Relaxed point defects in FeP4 (C2/c)

Each is one defect in a periodic cell, named by the atoms that it adds and removes. Nearby atoms may have rearranged, and its site needn't be the most stable one. Unless it was free, the lattice is the bulk crystal's, which may come from another functional.

Mn in place of one Fe atom (Fe15MnP64, charge +1, atomic moments summing to 2.1 μB), loosely relaxed in r2SCAN:
80
Lattice="-10.0881 0 0.0082 0 10.3803 0 0.2287 0 -11.0643" pbc="T T T"
Mn -8.593 2.587 -11.052
P -2.006 4.13 -10.789
P -6.989 4.172 -10.785
P -9.563 9.292 -10.79
P -4.51 9.301 -10.8
P -7.1 0.909 -10.508
P -2.125 0.951 -10.509
P -9.66 6.168 -10.497
P -4.618 6.166 -10.502
P -3.848 2.419 -8.769
P -6.369 7.61 -8.764
P -1.327 7.605 -8.766
P -8.909 2.424 -8.691
P -1.328 4.449 -8.666
P -6.359 4.453 -8.654
P -8.897 9.633 -8.669
P -3.848 9.635 -8.672
Fe -7.395 0.8 -8.3
Fe -2.347 0.795 -8.298
Fe -9.91 5.982 -8.287
Fe -4.868 5.984 -8.286
P -3.364 4.445 -7.916
P -8.404 4.456 -7.905
P -5.884 9.634 -7.918
P -0.845 9.632 -7.925
P -5.889 2.427 -7.832
P -0.87 2.428 -7.81
P -8.413 7.617 -7.828
P -3.371 7.616 -7.829
P -7.637 0.963 -6.073
P -2.595 0.959 -6.079
P -5.114 6.157 -6.07
P -0.068 6.156 -6.077
P -7.749 4.125 -5.789
P -2.712 4.124 -5.798
P -5.229 9.312 -5.801
P -0.187 9.31 -5.808
Fe -6.186 2.593 -5.535
Fe -1.152 2.593 -5.525
Fe -8.707 7.789 -5.531
Fe -3.664 7.785 -5.532
P -9.672 1.066 -5.266
P -4.622 1.066 -5.263
P -7.146 6.26 -5.257
P -2.1 6.258 -5.263
P -9.787 4.226 -4.982
P -4.741 4.229 -4.986
P -7.26 9.417 -4.986
P -2.217 9.415 -4.992
P -6.463 2.763 -3.243
P -1.442 2.764 -3.228
P -9.007 7.953 -3.235
P -3.963 7.953 -3.236
P -9.017 0.732 -3.149
P -3.968 0.741 -3.146
P -6.49 5.939 -3.141
P -1.448 5.938 -3.147
Fe -10.026 4.393 -2.757
Fe -4.986 4.398 -2.765
Fe -7.511 9.583 -2.767
Fe -2.462 9.58 -2.775
P -6.006 0.738 -2.397
P -0.972 0.734 -2.409
P -8.517 2.768 -2.364
P -8.525 5.939 -2.387
P -3.484 5.935 -2.391
P -3.488 2.77 -2.3
P -6.004 7.962 -2.295
P -0.96 7.959 -2.296
P -5.206 4.234 -0.552
P -0.227 4.27 -0.559
P -7.76 9.398 -0.559
P -2.716 9.4 -0.56
P -0.34 1.009 -0.275
P -5.322 1.056 -0.276
P -7.859 6.271 -0.263
P -2.823 6.266 -0.263
Fe -3.778 2.594 -0.002
Fe -6.305 7.789 0.001
Fe -1.26 7.78 0.002

Mn in place of one Fe atom (Fe15MnP64, atomic moments summing to 1.1 μB), loosely relaxed in r2SCAN:
80
Lattice="-10.0881 0 0.0082 0 10.3803 0 0.2287 0 -11.0643" pbc="T T T"
Fe -3.549 2.592 -11.053
Fe -6.064 7.782 -11.054
Fe -1.022 7.781 -11.06
Mn -8.589 2.581 -11.023
P -7.023 4.122 -10.776
P -1.996 4.125 -10.782
P -9.556 9.303 -10.789
P -4.5 9.303 -10.795
P -7.109 0.923 -10.53
P -2.097 0.954 -10.509
P -9.654 6.164 -10.491
P -4.611 6.156 -10.5
P -3.844 2.422 -8.758
P -6.368 7.612 -8.76
P -1.325 7.611 -8.764
P -8.914 2.445 -8.711
P -6.363 4.454 -8.653
P -1.328 4.452 -8.655
P -8.895 9.635 -8.667
P -3.845 9.635 -8.665
Fe -7.397 0.804 -8.299
Fe -2.347 0.792 -8.288
Fe -9.913 5.992 -8.275
Fe -4.867 5.99 -8.282
P -8.403 4.46 -7.892
P -3.364 4.45 -7.907
P -5.883 9.64 -7.916
P -0.841 9.635 -7.917
P -5.892 2.433 -7.828
P -0.861 2.429 -7.809
P -8.411 7.621 -7.815
P -3.368 7.616 -7.82
P -7.632 0.97 -6.069
P -2.588 0.965 -6.071
P -5.112 6.155 -6.066
P -0.069 6.156 -6.067
P -7.745 4.132 -5.782
P -2.704 4.123 -5.789
P -5.228 9.317 -5.795
P -0.184 9.312 -5.798
Fe -6.18 2.6 -5.526
Fe -1.14 2.598 -5.525
Fe -8.708 7.786 -5.516
Fe -3.665 7.787 -5.521
P -9.665 1.068 -5.253
P -4.619 1.071 -5.259
P -2.1 6.26 -5.251
P -7.14 6.262 -5.243
P -9.78 4.231 -4.966
P -4.733 4.232 -4.973
P -7.259 9.418 -4.981
P -2.215 9.418 -4.98
P -6.465 2.763 -3.225
P -1.437 2.762 -3.225
P -9 7.956 -3.218
P -3.956 7.956 -3.223
P -9.01 0.739 -3.137
P -3.96 0.746 -3.143
P -6.483 5.935 -3.13
P -1.439 5.932 -3.134
Fe -4.976 4.396 -2.753
Fe -7.499 9.585 -2.761
Fe -2.458 9.585 -2.761
Fe -10.02 4.39 -2.745
P -5.993 0.739 -2.389
P -0.957 0.743 -2.384
P -8.52 5.935 -2.376
P -3.477 5.934 -2.381
P -8.51 2.763 -2.311
P -3.478 2.769 -2.281
P -6.001 7.959 -2.286
P -0.959 7.96 -2.291
P -5.226 4.228 -0.531
P -0.205 4.25 -0.535
P -7.748 9.392 -0.546
P -2.702 9.404 -0.542
P -5.321 1.052 -0.265
P -0.296 1.053 -0.251
P -7.853 6.256 -0.25
P -2.814 6.26 -0.255

Mn in place of one Fe atom (Fe15MnP64, charge +3), loosely relaxed in r2SCAN:
80
Lattice="-10.0881 0 0.0082 0 10.3803 0 0.2287 0 -11.0643" pbc="T T T"
Fe -3.54 2.586 -11.059
Fe -0.991 7.738 -10.983
P -7.024 4.116 -10.792
P -1.988 4.119 -10.791
P -9.538 9.321 -10.79
P -4.504 9.312 -10.798
P -7.129 0.966 -10.519
P -2.078 0.953 -10.526
P -9.622 6.089 -10.547
P -4.613 6.149 -10.515
P -8.891 2.476 -8.756
P -6.327 7.675 -8.781
P -3.852 2.476 -8.749
P -6.37 4.493 -8.662
P -1.328 4.509 -8.67
P -1.368 7.721 -8.672
P -8.889 9.731 -8.68
P -3.854 9.696 -8.669
Fe -7.382 0.853 -8.281
Fe -2.348 0.858 -8.306
Fe -4.867 6.037 -8.285
Mn -9.898 6.154 -8.254
P -8.398 4.501 -7.899
P -3.362 4.495 -7.911
P -8.354 7.729 -7.939
P -5.878 9.698 -7.918
P -0.842 9.725 -7.914
P -5.884 2.476 -7.836
P -0.842 2.485 -7.836
P -3.401 7.681 -7.818
P -7.666 0.946 -6.068
P -2.62 0.957 -6.076
P -5.135 6.137 -6.066
P -0.14 6.066 -6.019
P -7.764 4.094 -5.792
P -2.73 4.099 -5.791
P -5.253 9.295 -5.802
P -0.216 9.306 -5.817
Fe -8.773 7.711 -5.64
Fe -6.207 2.575 -5.527
Fe -1.163 2.575 -5.529
Fe -3.69 7.774 -5.524
P -9.689 1.049 -5.251
P -4.647 1.05 -5.255
P -7.166 6.225 -5.279
P -2.159 6.231 -5.228
P -9.792 4.169 -4.961
P -4.757 4.207 -4.984
P -7.294 9.383 -5.004
P -2.236 9.406 -4.991
P -6.492 2.735 -3.217
P -1.449 2.731 -3.229
P -6.499 5.908 -3.155
P -9.012 7.925 -3.236
P -3.97 7.928 -3.216
P -9.022 0.717 -3.145
P -3.976 0.711 -3.143
P -1.459 5.897 -3.123
Fe -4.991 4.363 -2.762
Fe 0.053 4.364 -2.767
Fe -7.52 9.543 -2.789
Fe -2.464 9.542 -2.757
P -6.012 0.714 -2.394
P -0.962 0.714 -2.393
P -8.532 5.9 -2.406
P -3.492 5.91 -2.373
P -8.533 2.74 -2.289
P -3.485 2.737 -2.302
P -6.014 7.936 -2.307
P -0.968 7.929 -2.304
P -0.189 4.185 -0.554
P -5.225 4.216 -0.532
P -7.744 9.409 -0.543
P -2.694 9.399 -0.536
P -5.329 1.051 -0.271
P -0.282 1.052 -0.277
P -7.83 6.239 -0.285
P -2.812 6.237 -0.246
Fe -8.816 2.585 0.008
Fe -6.289 7.779 -0.009

Mn in place of one Fe atom (Fe15MnP64, charge +2, atomic moments summing to 1.1 μB), loosely relaxed in r2SCAN:
80
Lattice="-10.0881 0 0.0082 0 10.3803 0 0.2287 0 -11.0643" pbc="T T T"
Fe -1.027 7.759 -11.029
P -7.036 4.11 -10.8
P -2.007 4.108 -10.82
P -9.558 9.312 -10.791
P -4.514 9.306 -10.798
P -9.653 6.118 -10.588
P -7.142 0.958 -10.517
P -2.1 0.958 -10.516
P -4.627 6.144 -10.515
P -8.899 2.434 -8.764
P -3.856 2.435 -8.768
P -6.349 7.638 -8.78
P -1.353 4.439 -8.701
P -6.367 4.462 -8.671
P -1.374 7.686 -8.71
P -8.894 9.685 -8.677
P -3.857 9.667 -8.67
Fe -7.394 0.82 -8.288
Fe -2.351 0.824 -8.288
Fe -4.871 6.005 -8.292
Mn 0.172 6.076 -8.3
P -8.391 4.438 -7.891
P -3.374 4.461 -7.918
P -8.375 7.688 -7.884
P -5.885 9.666 -7.917
P -0.847 9.686 -7.91
P -5.892 2.442 -7.831
P -0.846 2.443 -7.839
P -3.398 7.647 -7.816
P -7.653 0.955 -6.07
P -2.614 0.952 -6.067
P -5.127 6.142 -6.076
P -0.099 6.12 -6.006
P -7.753 4.104 -5.78
P -2.724 4.106 -5.8
P -5.245 9.3 -5.799
P -0.2 9.308 -5.807
Fe -8.732 7.758 -5.567
Fe -6.2 2.583 -5.525
Fe -1.158 2.582 -5.534
Fe -3.681 7.776 -5.526
P -9.681 1.057 -5.253
P -4.639 1.058 -5.255
P -7.154 6.242 -5.269
P -2.134 6.243 -5.247
P -9.792 4.188 -4.973
P -4.751 4.214 -4.989
P -7.275 9.406 -4.989
P -2.227 9.404 -4.991
P -6.494 2.744 -3.225
P -1.456 2.738 -3.227
P -6.5 5.916 -3.151
P -9.016 7.936 -3.217
P -3.974 7.934 -3.223
P -9.025 0.723 -3.141
P -3.982 0.723 -3.141
P -1.462 5.91 -3.132
Fe -4.997 4.375 -2.77
Fe 0.047 4.37 -2.777
Fe -7.523 9.559 -2.772
Fe -2.471 9.559 -2.766
P -6.016 0.723 -2.391
P -0.971 0.721 -2.392
P -8.535 5.909 -2.402
P -3.497 5.915 -2.383
P -8.535 2.748 -2.301
P -3.497 2.751 -2.3
P -6.017 7.943 -2.301
P -0.975 7.942 -2.305
P -0.195 4.186 -0.561
P -5.235 4.208 -0.546
P -7.758 9.404 -0.54
P -2.712 9.404 -0.542
P -5.345 1.053 -0.27
P -0.3 1.051 -0.271
P -7.845 6.24 -0.28
P -2.828 6.237 -0.257
Fe -8.828 2.58 -0.001
Fe -3.785 2.58 -0.004
Fe -6.304 7.778 -0.002

Mn in place of one Fe atom (Fe31MnP128, charge -1), relaxed in r2SCAN:
160
Lattice="-10.0881 -10.3803 0.0082 10.0881 -10.3803 -0.0082 9.8594 0 11.0561" pbc="T T T"
Mn 1.261 -18.165 -0.001
Fe -6.303 -12.982 0.004
Fe -1.264 -12.968 0.002
Fe 3.785 -12.969 -0.003
Fe -3.782 -7.786 0.003
Fe 1.261 -7.785 -0.001
Fe 6.305 -7.785 -0.006
Fe -1.264 -2.601 0.001
P -2.215 -16.633 0.261
P 2.818 -16.646 0.264
P -4.74 -11.452 0.268
P 5.347 -11.45 0.263
P 0.303 -11.45 0.267
P -2.223 -6.258 0.269
P 2.825 -6.257 0.263
P 0.3 -1.068 0.263
P 0.186 -14.603 0.541
P 5.235 -14.606 0.544
P -2.335 -9.417 0.55
P 2.712 -9.417 0.545
P 7.76 -9.422 0.535
P 0.187 -4.227 0.548
P -4.856 -14.605 0.551
P -7.384 -9.409 0.553
P 0.968 -18.35 2.281
P -1.553 -13.156 2.299
P 3.49 -13.152 2.294
P 8.533 -13.152 2.292
P -4.079 -7.961 2.304
P 0.967 -7.963 2.297
P 6.015 -7.964 2.291
P 3.489 -2.774 2.295
P -1.555 -16.324 2.387
P 3.482 -16.315 2.387
P -4.083 -11.131 2.393
P 0.963 -11.131 2.39
P 6.007 -11.127 2.386
P 11.053 -11.128 2.378
P -1.561 -5.939 2.391
P 3.484 -5.94 2.386
Fe 2.472 -19.981 2.774
Fe -0.056 -14.78 2.765
Fe 4.991 -14.776 2.766
Fe -2.578 -9.592 2.767
Fe 2.466 -9.59 2.763
Fe 7.511 -9.591 2.76
Fe -0.056 -4.401 2.765
Fe 4.988 -4.402 2.762
P 1.448 -16.328 3.144
P 6.491 -16.318 3.137
P -6.12 -11.131 3.147
P -1.076 -11.132 3.141
P 3.97 -11.129 3.138
P 9.016 -11.128 3.132
P 1.447 -5.939 3.14
P 6.495 -5.94 3.132
P 3.963 -18.342 3.23
P -3.599 -13.154 3.235
P 1.445 -13.156 3.232
P 6.489 -13.151 3.23
P -1.078 -7.962 3.236
P 3.969 -7.963 3.23
P 9.019 -7.963 3.234
P 1.443 -2.77 3.233
P -0.305 -14.608 4.982
P 4.74 -14.605 4.981
P 9.784 -14.607 4.974
P -2.828 -9.417 4.984
P 2.216 -9.416 4.981
P 7.26 -9.415 4.977
P 12.306 -9.415 4.972
P 4.739 -4.228 4.979
P 2.109 -16.634 5.26
P 7.152 -16.638 5.26
P -0.416 -11.449 5.261
P 4.628 -11.447 5.262
P 9.674 -11.448 5.256
P 2.107 -6.26 5.264
P 7.151 -6.26 5.257
P 4.629 -1.071 5.261
Fe 3.67 -18.165 5.532
Fe 1.146 -12.975 5.531
Fe 6.19 -12.973 5.529
Fe 11.235 -12.975 5.523
Fe -1.377 -7.786 5.53
Fe 3.671 -7.784 5.526
Fe 8.71 -7.786 5.528
Fe 6.191 -2.598 5.525
P 5.229 -19.693 5.795
P 2.708 -14.502 5.801
P 7.752 -14.5 5.793
P 0.184 -9.316 5.802
P 5.23 -9.311 5.797
P 10.275 -9.31 5.79
P 2.707 -4.122 5.798
P 7.753 -4.124 5.793
P 5.121 -16.533 6.078
P -2.447 -11.346 6.081
P 2.598 -11.343 6.08
P 7.642 -11.342 6.075
P 12.686 -11.343 6.072
P 0.075 -6.155 6.082
P 5.121 -6.155 6.078
P 10.165 -6.154 6.074
P 8.419 -17.989 7.824
P 0.848 -12.794 7.83
P 5.892 -12.796 7.827
P 10.937 -12.8 7.821
P 3.362 -7.607 7.82
P 8.413 -7.608 7.825
P 13.459 -7.608 7.818
P 5.892 -2.42 7.824
P 3.369 -14.818 7.921
P 8.413 -14.82 7.915
P 0.845 -9.623 7.918
P 5.886 -9.63 7.922
P 10.934 -9.631 7.914
P 15.978 -9.633 7.909
P 3.365 -4.442 7.922
P 8.412 -4.441 7.916
Fe 4.87 -16.359 8.296
Fe 9.91 -16.349 8.28
Fe 2.349 -11.171 8.297
Fe 7.393 -11.168 8.292
Fe 12.437 -11.169 8.289
Fe 4.87 -5.979 8.294
Fe 9.915 -5.98 8.291
Fe 7.39 -0.794 8.288
P 6.376 -14.819 8.67
P 11.416 -14.822 8.668
P -1.19 -9.636 8.675
P 3.848 -9.626 8.675
P 8.897 -9.63 8.668
P 13.942 -9.631 8.663
P 6.374 -4.443 8.668
P 11.418 -4.439 8.664
P 6.372 -17.989 8.758
P 3.845 -12.795 8.764
P 8.892 -12.797 8.759
P 13.936 -12.798 8.754
P 1.325 -7.601 8.781
P 6.367 -7.607 8.763
P 11.414 -7.608 8.757
P 8.891 -2.418 8.76
P 9.676 -16.541 10.508
P 2.107 -11.347 10.521
P 7.148 -11.345 10.511
P 12.194 -11.343 10.507
P 17.234 -11.345 10.502
P 9.669 -6.153 10.509
P 14.717 -6.153 10.505
P 4.622 -6.148 10.519
P 9.563 -19.684 10.79
P 7.033 -14.499 10.794
P 12.081 -14.502 10.791
P 4.508 -9.318 10.801
P 9.557 -9.313 10.791
P 14.604 -9.313 10.786
P 7.034 -4.12 10.791
P 12.078 -4.12 10.787

One interstitial H atom (Fe16HP64, charge +1), loosely relaxed in r2SCAN:
81
Lattice="-10.0881 0 0.0082 0 10.3803 0 0.2287 0 -11.0643" pbc="T T T"
Fe -3.556 2.57 -11.053
Fe -1.033 7.763 -11.056
Fe -8.628 2.589 -11.011
Fe -6.082 7.763 -11.047
P -7.024 4.113 -10.776
P -2.024 4.11 -10.782
P -9.561 9.286 -10.779
P -4.523 9.291 -10.781
P -7.144 0.932 -10.492
P -2.111 0.935 -10.501
P -4.628 6.135 -10.498
P -9.664 6.157 -10.493
H -9.576 3.382 -10.175
P -3.848 2.387 -8.756
P -6.37 7.58 -8.751
P -1.329 7.581 -8.757
P -8.877 2.373 -8.677
P -1.332 4.42 -8.654
P -8.895 9.6 -8.651
P -3.851 9.605 -8.657
P -6.363 4.413 -8.65
Fe -7.394 0.766 -8.279
Fe -2.35 0.764 -8.286
Fe -9.913 5.949 -8.284
Fe -4.872 5.952 -8.284
P -8.395 4.431 -7.883
P -3.37 4.414 -7.903
P -5.886 9.602 -7.898
P -0.844 9.604 -7.905
P -5.886 2.391 -7.808
P -0.865 2.389 -7.807
P -8.415 7.583 -7.813
P -3.374 7.584 -7.818
P -7.633 0.931 -6.053
P -2.595 0.933 -6.066
P -5.115 6.127 -6.065
P -0.072 6.129 -6.07
P -7.75 4.097 -5.769
P -2.712 4.095 -5.786
P -5.23 9.284 -5.783
P -0.188 9.286 -5.787
Fe -6.192 2.567 -5.513
Fe -1.145 2.569 -5.521
Fe -8.712 7.76 -5.517
Fe -3.668 7.758 -5.52
P -2.105 6.234 -5.257
P -9.668 1.043 -5.245
P -4.625 1.042 -5.247
P -7.146 6.238 -5.247
P -9.789 4.203 -4.972
P -4.743 4.202 -4.97
P -7.261 9.387 -4.967
P -2.22 9.39 -4.973
P -6.479 2.743 -3.208
P -1.445 2.74 -3.225
P -9.007 7.935 -3.218
P -3.964 7.935 -3.221
P -9.013 0.717 -3.124
P -3.968 0.72 -3.131
P -6.489 5.915 -3.132
P -1.451 5.916 -3.143
Fe -4.988 4.374 -2.751
Fe 0.057 4.369 -2.756
Fe -7.509 9.564 -2.75
Fe -2.463 9.563 -2.755
P -6.006 0.719 -2.379
P -0.966 0.719 -2.39
P -8.526 5.916 -2.384
P -3.487 5.913 -2.386
P -8.532 2.746 -2.29
P -3.49 2.748 -2.288
P -6.009 7.939 -2.281
P -0.965 7.939 -2.289
P -0.231 4.259 -0.579
P -5.23 4.201 -0.539
P -7.764 9.39 -0.54
P -2.722 9.389 -0.542
P -5.345 1.048 -0.255
P -0.318 1.019 -0.261
P -7.865 6.237 -0.255
P -2.829 6.243 -0.259

One interstitial H atom (Fe16HP64, charge -1), loosely relaxed in r2SCAN:
81
Lattice="-10.0881 0 0.0082 0 10.3803 0 0.2287 0 -11.0643" pbc="T T T"
P -7.005 4.111 -10.802
P -1.974 4.118 -10.798
P -9.541 9.305 -10.791
P -4.504 9.314 -10.792
P -7.131 0.96 -10.502
P -2.085 0.962 -10.511
P -9.661 6.162 -10.505
P -4.603 6.166 -10.52
H -7.296 6.24 -9.372
P -6.498 7.374 -8.882
P -8.878 2.419 -8.766
P -3.834 2.403 -8.762
P -1.328 7.607 -8.769
P -6.34 4.414 -8.665
P -1.312 4.434 -8.67
P -8.89 9.631 -8.657
P -3.867 9.637 -8.653
Fe -7.398 0.796 -8.289
Fe -2.337 0.787 -8.297
Fe -4.824 5.945 -8.304
Fe 0.161 5.984 -8.292
P -8.393 4.446 -7.918
P -3.345 4.427 -7.923
P -5.89 9.607 -7.894
P -0.841 9.637 -7.927
P -5.878 2.398 -7.83
P -0.835 2.417 -7.836
P -8.454 7.626 -7.794
P -3.375 7.614 -7.846
P -7.623 0.964 -6.076
P -2.588 0.965 -6.08
P -5.099 6.155 -6.097
P -0.07 6.155 -6.079
P -7.747 4.124 -5.805
P -2.697 4.118 -5.804
P -5.22 9.332 -5.815
P -0.18 9.314 -5.803
Fe -6.177 2.6 -5.528
Fe -1.134 2.593 -5.53
Fe -8.71 7.79 -5.516
Fe -3.652 7.79 -5.537
P -9.657 1.07 -5.261
P -7.134 6.26 -5.272
P -2.098 6.26 -5.264
P -4.616 1.071 -5.248
P -9.777 4.229 -4.981
P -4.73 4.233 -4.988
P -7.252 9.423 -4.985
P -2.209 9.425 -4.985
P -3.949 7.963 -3.25
P -6.472 2.772 -3.235
P -1.429 2.77 -3.232
P -6.484 5.944 -3.152
P -8.996 7.96 -3.229
P -9.002 0.752 -3.143
P -3.956 0.758 -3.141
P -1.438 5.939 -3.147
Fe -10.021 4.398 -2.766
Fe -4.973 4.402 -2.771
Fe -7.497 9.599 -2.772
Fe -2.454 9.594 -2.765
P -0.95 0.749 -2.393
P -5.996 0.753 -2.388
P -8.517 5.944 -2.38
P -3.475 5.943 -2.396
P -8.518 2.778 -2.293
P -3.474 2.778 -2.291
P -5.99 7.973 -2.315
P -0.954 7.967 -2.299
P -5.208 4.224 -0.554
P -0.172 4.227 -0.553
P -7.736 9.414 -0.555
P -2.703 9.418 -0.544
P -5.329 1.065 -0.259
P -0.281 1.063 -0.265
P -2.802 6.254 -0.27
P -7.838 6.253 -0.243
Fe -6.262 7.798 -0.067
Fe -8.809 2.593 -0.002
Fe -3.764 2.593 0
Fe -1.251 7.786 -0.007

One interstitial H atom (Fe16HP64, atomic moments summing to 0.9 μB), loosely relaxed in r2SCAN:
81
Lattice="-10.0881 0 0.0082 0 10.3803 0 0.2287 0 -11.0643" pbc="T T T"
Fe -8.619 2.594 -11.043
P -7.054 4.128 -10.789
P -2.003 4.118 -10.788
P -9.57 9.304 -10.789
P -4.522 9.302 -10.78
P -7.157 0.964 -10.508
P -2.11 0.955 -10.508
P -4.634 6.148 -10.504
P -9.675 6.152 -10.502
P -3.856 2.405 -8.773
P -6.38 7.602 -8.763
P -1.341 7.599 -8.761
P -8.903 2.418 -8.747
P -6.386 4.434 -8.671
P -1.339 4.439 -8.662
P -8.907 9.623 -8.665
P -3.857 9.621 -8.659
Fe -7.405 0.782 -8.293
Fe -2.356 0.781 -8.292
Fe -4.886 5.972 -8.289
Fe 0.163 5.977 -8.296
P -8.423 4.445 -7.907
P -3.381 4.43 -7.913
P -5.894 9.628 -7.912
P -0.856 9.621 -7.912
P -5.901 2.421 -7.84
P -0.862 2.414 -7.828
P -8.424 7.605 -7.825
P -3.382 7.599 -7.818
P -7.665 0.927 -6.103
P -2.599 0.945 -6.071
P -5.138 6.141 -6.073
P -0.089 6.156 -6.076
P -7.784 4.127 -5.786
P -2.722 4.112 -5.796
P -5.231 9.309 -5.79
P -0.201 9.292 -5.792
Fe -6.23 2.57 -5.484
Fe -1.158 2.586 -5.528
Fe -8.713 7.789 -5.529
Fe -3.693 7.768 -5.52
P -9.694 1.055 -5.255
P -4.623 1.056 -5.26
P -7.171 6.249 -5.263
P -2.122 6.261 -5.266
P -9.808 4.236 -4.981
P -4.754 4.223 -4.976
P -7.264 9.405 -4.978
P -2.233 9.401 -4.981
H -7.13 1.915 -4.464
P -1.449 2.764 -3.231
P -9.018 7.957 -3.231
P -3.975 7.951 -3.225
P -9.023 0.744 -3.131
P -3.968 0.733 -3.142
P -6.488 2.768 -3.119
P -6.506 5.932 -3.142
P -1.458 5.934 -3.148
Fe -4.999 4.39 -2.759
Fe 0.045 4.395 -2.763
Fe -7.512 9.589 -2.758
Fe -2.473 9.582 -2.758
P -0.975 0.741 -2.388
P -8.542 5.937 -2.386
P -3.493 5.932 -2.383
P -5.994 0.717 -2.348
P -3.49 2.761 -2.293
P -6.02 7.954 -2.287
P -0.972 7.956 -2.297
P -8.564 2.775 -2.245
P -5.242 4.219 -0.533
P -0.205 4.227 -0.545
P -7.764 9.41 -0.538
P -2.722 9.405 -0.542
P -0.31 1.059 -0.26
P -7.875 6.251 -0.265
P -2.831 6.252 -0.259
P -5.341 1.052 -0.239
Fe -3.782 2.587 -0.001
Fe -6.312 7.777 0.006
Fe -1.269 7.777 0.002

One interstitial Be atom (BeFe16P64), relaxed in r2SCAN:
81
Lattice="-10.0881 0 0.0082 0 10.3803 0 0.2287 0 -11.0643" pbc="T T T"
P -7.043 4.132 -10.809
P -1.992 4.131 -10.81
P -9.57 9.328 -10.802
P -4.534 9.355 -10.816
P -7.162 0.984 -10.528
P -2.108 0.979 -10.526
P -9.658 6.164 -10.529
P -4.623 6.171 -10.508
P -8.92 2.448 -8.778
P -3.846 2.424 -8.787
P -1.247 7.59 -8.801
P -6.375 7.663 -8.802
P -6.383 4.446 -8.68
P -1.305 4.446 -8.687
P -8.922 9.655 -8.672
P -3.914 9.731 -8.739
Fe -7.455 0.836 -8.302
Fe -2.343 0.815 -8.311
Fe -9.856 5.987 -8.317
Fe -4.879 5.959 -8.277
P -5.934 9.795 -8.002
P -8.407 4.442 -7.924
P -3.357 4.443 -7.924
P -0.876 9.626 -7.927
P -5.904 2.439 -7.841
P -0.856 2.434 -7.843
P -8.399 7.631 -7.825
P -2.91 6.932 -7.554
Be -4.562 8.059 -7.575
P -7.671 0.984 -6.087
P -2.601 0.967 -6.096
P -0.056 6.148 -6.105
P -5.152 6.117 -6.04
P -7.767 4.115 -5.802
P -2.724 4.111 -5.804
P -0.203 9.307 -5.812
P -5.249 9.363 -5.81
Fe -6.201 2.6 -5.536
Fe -1.158 2.601 -5.539
Fe -8.713 7.788 -5.534
Fe -3.719 7.782 -5.494
P -9.693 1.074 -5.261
P -4.625 1.091 -5.27
P -7.174 6.25 -5.251
P -2.126 6.255 -5.347
P -9.795 4.232 -4.988
P -4.751 4.205 -4.97
P -7.283 9.429 -5.005
P -2.237 9.42 -4.989
P -6.498 2.777 -3.241
P -1.449 2.778 -3.242
P -1.452 5.948 -3.169
P -9.016 7.966 -3.232
P -3.982 7.972 -3.22
P -9.027 0.753 -3.149
P -3.978 0.76 -3.149
P -6.501 5.942 -3.14
Fe -4.993 4.405 -2.768
Fe 0.056 4.401 -2.776
Fe -7.516 9.598 -2.779
Fe -2.474 9.598 -2.773
P -6.022 0.765 -2.407
P -0.974 0.756 -2.401
P -8.538 5.942 -2.399
P -3.485 5.944 -2.404
P -8.54 2.78 -2.303
P -3.492 2.783 -2.299
P -6.023 7.974 -2.297
P -0.977 7.964 -2.304
P -5.237 4.238 -0.55
P -0.193 4.235 -0.568
P -7.769 9.429 -0.557
P -2.722 9.427 -0.555
P -5.355 1.084 -0.294
P -0.31 1.08 -0.28
P -7.866 6.266 -0.281
P -2.823 6.267 -0.273
Fe -8.836 2.609 -0.014
Fe -3.788 2.606 -0.014
Fe -6.312 7.798 -0.007
Fe -1.263 7.796 -0.011

One interstitial Be atom (BeFe16P64, charge +1, atomic moments summing to 0.7 μB), relaxed in r2SCAN:
81
Lattice="-10.0881 0 0.0082 0 10.3803 0 0.2287 0 -11.0643" pbc="T T T"
Fe -1.058 7.788 -11.062
Fe -6.086 7.814 -11.047
P -7.049 4.143 -10.796
P -2.005 4.129 -10.797
P -9.63 9.336 -10.808
P -4.53 9.35 -10.764
P -7.139 1.053 -10.568
P -2.115 0.98 -10.52
P -9.689 6.163 -10.501
P -4.631 6.163 -10.51
Be -6.822 9.428 -9.739
P -8.89 2.4 -8.768
P -3.832 2.415 -8.777
P -1.316 7.595 -8.764
P -6.369 4.427 -8.67
P -1.322 4.436 -8.676
P -6.392 7.56 -8.674
P -8.871 9.568 -8.697
P -3.798 9.621 -8.648
Fe -7.355 0.746 -8.33
Fe -2.334 0.789 -8.3
Fe -9.914 5.966 -8.287
Fe -4.872 5.981 -8.296
P -8.405 4.427 -7.912
P -3.358 4.438 -7.919
P -0.841 9.627 -7.911
P -5.875 2.408 -7.838
P -0.846 2.411 -7.836
P -8.447 7.581 -7.761
P -3.349 7.594 -7.814
P -5.794 9.652 -7.818
P -7.63 0.948 -6.086
P -2.587 0.957 -6.083
P -5.115 6.144 -6.067
P -0.078 6.136 -6.079
P -7.754 4.11 -5.795
P -2.71 4.115 -5.802
P -0.192 9.298 -5.803
P -5.215 9.305 -5.719
Fe -6.189 2.582 -5.543
Fe -1.141 2.595 -5.546
Fe -8.722 7.764 -5.51
Fe -3.669 7.778 -5.519
P -9.672 1.062 -5.278
P -4.614 1.074 -5.254
P -7.15 6.247 -5.25
P -2.106 6.249 -5.257
P -9.786 4.221 -4.976
P -4.743 4.219 -4.985
P -7.277 9.399 -4.984
P -2.218 9.415 -4.984
P -1.446 2.778 -3.25
P -9.02 0.758 -3.159
P -6.49 2.775 -3.242
P -9.02 7.953 -3.223
P -3.957 7.958 -3.215
P -3.96 0.763 -3.145
P -6.495 5.936 -3.13
P -1.449 5.937 -3.141
Fe -4.992 4.399 -2.769
Fe 0.056 4.401 -2.768
Fe -7.511 9.592 -2.776
Fe -2.469 9.596 -2.769
P -6.003 0.757 -2.414
P -0.974 0.762 -2.415
P -8.535 5.941 -2.381
P -3.489 5.933 -2.391
P -8.536 2.779 -2.302
P -3.485 2.786 -2.296
P -6.009 7.969 -2.295
P -0.978 7.968 -2.293
P -5.249 4.236 -0.556
P -0.206 4.238 -0.556
P -7.856 9.41 -0.63
P -2.72 9.423 -0.556
P -5.33 1.094 -0.298
P -0.33 1.089 -0.294
P -7.884 6.264 -0.251
P -2.832 6.261 -0.265
Fe -8.839 2.606 0
Fe -3.79 2.609 -0.002
